Relaxed surfaces of MnS2 (P-3m1)

Miller indices refer to the conventional cell with roughly a = 3.3 Å, c = 5.6 Å. A slab's termination, or an adsorbate's site, needn't be the most stable one. Unless it was free, the lattice is the bulk crystal's, which may come from another functional.

A (0001) slab (8 Mn and 16 S atoms), relaxed in r2SCAN+rVV10:
24
Lattice="3.3445 0 0 0 11.5104 0 0 0 22.6449" pbc="T T F"
S 1.672 0.955 7.126
S 1.672 6.71 7.126
S 0 3.833 7.179
S 0 9.588 7.179
Mn 0 0.027 8.47
Mn 1.672 2.853 8.483
Mn 0 5.782 8.47
Mn 1.672 8.608 8.483
S 0 1.926 9.821
S 1.672 4.803 9.77
S 0 7.681 9.821
S 1.672 10.558 9.77
S 1.672 0.989 12.824
S 1.672 6.744 12.824
S 0 3.868 12.875
S 0 9.623 12.875
Mn 0 0.062 14.161
Mn 1.672 2.889 14.175
Mn 0 5.817 14.161
Mn 1.672 8.644 14.175
S 0 1.961 15.518
S 1.672 4.838 15.466
S 0 7.716 15.518
S 1.672 10.593 15.466
